Relaxed crystal structures

V3GeN (Cmcm), no spin, relaxed in r2SCAN:
{"group": "Cmcm", "cell": {"a": 3.027, "b": 10.044, "c": 7.715}, "sites": [["V", "4c", 0, 0.035, 0.25], ["V", "8f", 0, 0.3733, 0.0462], ["Ge", "4c", 0, 0.7416, 0.25], ["N", "4a", 0, 0, 0]]}

NdFe2SiC (Cmcm), relaxed in r2SCAN:
{"group": "Cmcm", "cell": {"a": 3.761, "b": 10.746, "c": 7.154}, "sites": [["Nd", "4c", 0, 0.4556, 0.25], ["Fe", "8f", 0, 0.1679, 0.0563], ["Si", "4c", 0, 0.7318, 0.25], ["C", "4a", 0, 0, 0]]}
